Relaxed structures: Fm-3m KCl(100) on P42/nmc HgI2(001)

5 cells of KCl(100) on 5 of HgI2(001), with [03-1] along [120]; the film is strained by −0.2% and −0.2% in the plane and +0.3% along its normal. The learned potential PET-MAD placed the film on the substrate, for up to three pairs of terminations. DFT then relaxed up to 6 Å on each side of the interface, with the rest of the substrate held and the rest of the film rigid, and the same atoms of each slab alone.

The interface (30 Cl, 20 Hg, 40 I and 30 K atoms), relaxed in r2SCAN+rVV10:
120
Lattice="4.4026 8.8052 0 -8.8052 4.4026 0 0 0 56" pbc="T T F"
I -6.59 4.402 7.354
I -2.188 4.402 7.354
I -6.59 8.805 7.354
I -2.187 8.805 7.354
I 2.215 8.805 7.354
Hg -8.79 4.395 9.126
Hg -4.388 4.395 9.126
Hg 0.015 4.395 9.126
Hg -4.388 8.798 9.126
Hg 0.015 8.798 9.126
I -4.391 2.2 10.891
I 0.012 2.2 10.891
I -4.391 6.602 10.891
I 0.012 6.602 10.891
I -4.391 11.005 10.891
I -6.604 4.403 13.538
I -2.201 4.403 13.538
I 2.201 4.403 13.538
I -2.201 8.805 13.538
I 2.201 8.805 13.538
Hg -2.201 2.201 15.308
Hg -6.604 6.604 15.308
Hg -2.201 6.604 15.308
Hg 2.201 6.604 15.308
Hg -2.201 11.007 15.308
I -4.403 2.201 17.078
I 0 2.201 17.078
I -4.403 6.604 17.078
I 0 6.604 17.078
I -4.403 11.007 17.078
I -6.604 4.403 19.823
I -2.201 4.403 19.823
I 2.201 4.403 19.823
I -2.201 8.805 19.823
I 2.201 8.805 19.823
Hg 0 0 21.593
Hg -4.403 4.403 21.593
Hg 0 4.403 21.593
Hg -4.403 8.805 21.593
Hg 0 8.805 21.593
I -4.403 2.201 23.363
I 0 2.201 23.363
I -4.403 6.604 23.363
I 0 6.604 23.363
I -4.403 11.007 23.363
I 2.191 4.396 25.984
I -6.62 4.408 26.059
I -2.199 4.394 26.064
I -2.226 8.828 26.057
I 2.196 8.786 26.063
Hg -2.122 2.176 27.805
Hg 2.257 6.534 27.795
Hg -6.561 6.646 27.794
Hg -2.158 6.62 27.798
Hg -2.193 11.031 27.829
I 0.061 2.263 29.59
I -4.373 6.569 29.564
I 0.038 6.632 29.566
I -4.407 10.996 29.605
I 0.037 10.974 29.555
Cl 2.022 4.597 32.916
Cl -1.524 1.948 33.007
K -1.059 5.027 32.983
K -7.219 5.914 33.025
K 2.448 7.684 32.987
Cl -0.644 8.125 33.035
K -3.711 8.563 32.976
Cl -3.247 11.652 33.045
K -4.59 2.397 33.126
Cl -4.134 5.465 33.087
K -1.507 1.95 36.124
K 2.016 4.597 36.086
Cl -1.059 5.026 36.11
K -4.142 5.482 36.15
Cl -7.231 5.92 36.123
Cl 2.449 7.675 36.106
K -0.637 8.108 36.128
Cl -3.716 8.564 36.11
K -3.274 11.641 36.137
Cl -4.591 2.391 36.174
Cl -1.51 1.953 39.245
K -4.592 2.393 39.245
Cl 2.012 4.594 39.245
K -1.07 5.035 39.245
Cl -4.152 5.475 39.245
K -7.234 5.915 39.245
K 2.452 7.676 39.245
Cl -0.63 8.116 39.245
K -3.711 8.557 39.245
Cl -3.271 11.639 39.245
K -1.51 1.953 42.376
Cl -4.592 2.393 42.376
K 2.012 4.594 42.376
Cl -1.07 5.035 42.376
K -4.152 5.475 42.376
Cl -7.234 5.915 42.376
Cl 2.452 7.676 42.376
K -0.63 8.116 42.376
Cl -3.711 8.557 42.376
K -3.271 11.639 42.376
Cl -1.513 1.951 45.506
K -4.58 2.401 45.507
Cl 2.009 4.593 45.506
K -1.057 5.043 45.507
Cl -4.155 5.473 45.506
K -7.221 5.923 45.507
K 2.464 7.684 45.507
Cl -0.633 8.115 45.506
K -3.699 8.565 45.507
Cl -3.274 11.637 45.506
K -1.508 1.953 48.614
Cl -4.59 2.391 48.631
K 2.015 4.594 48.614
Cl -1.068 5.032 48.631
K -4.149 5.475 48.614
Cl -7.232 5.913 48.631
Cl 2.454 7.674 48.631
K -0.627 8.116 48.614
Cl -3.71 8.554 48.631
K -3.269 11.638 48.614

The strained slab of Fm-3m KCl(100) alone (30 Cl and 30 K atoms), relaxed in r2SCAN+rVV10:
60
Lattice="4.4026 8.8052 0 -8.8052 4.4026 0 0 0 28.8" pbc="T T F"
Cl -1.514 1.959 6.588
K -4.596 2.399 6.612
Cl 2.007 4.602 6.587
K -1.075 5.041 6.615
Cl -4.157 5.48 6.587
K -7.237 5.922 6.612
K 2.447 7.683 6.614
Cl -0.636 8.123 6.59
K -3.717 8.564 6.612
Cl -3.276 11.646 6.586
K -1.51 1.952 9.701
Cl -4.593 2.394 9.707
K 2.013 4.594 9.703
Cl -1.07 5.035 9.709
K -4.151 5.476 9.701
Cl -7.234 5.915 9.706
Cl 2.45 7.676 9.707
K -0.631 8.117 9.706
Cl -3.713 8.558 9.704
K -3.27 11.639 9.702
Cl -1.518 1.952 12.829
K -4.6 2.392 12.829
Cl 2.004 4.594 12.829
K -1.078 5.034 12.829
Cl -4.16 5.474 12.829
K -7.242 5.915 12.829
K 2.444 7.676 12.829
Cl -0.638 8.116 12.829
K -3.72 8.556 12.829
Cl -3.279 11.638 12.829
K -1.518 1.952 15.959
Cl -4.6 2.392 15.959
K 2.004 4.594 15.959
Cl -1.078 5.034 15.959
K -4.16 5.474 15.959
Cl -7.242 5.915 15.959
Cl 2.444 7.676 15.959
K -0.638 8.116 15.959
Cl -3.72 8.556 15.959
K -3.279 11.638 15.959
Cl -1.522 1.951 19.09
K -4.588 2.4 19.09
Cl 2.001 4.592 19.09
K -1.066 5.042 19.09
Cl -4.163 5.473 19.09
K -7.229 5.922 19.09
K 2.456 7.683 19.09
Cl -0.641 8.114 19.09
K -3.707 8.564 19.09
Cl -3.283 11.636 19.09
K -1.516 1.952 22.197
Cl -4.598 2.39 22.214
K 2.006 4.594 22.197
Cl -1.076 5.032 22.214
K -4.157 5.474 22.197
Cl -7.24 5.912 22.214
Cl 2.446 7.673 22.214
K -0.635 8.116 22.197
Cl -3.718 8.554 22.214
K -3.277 11.638 22.197
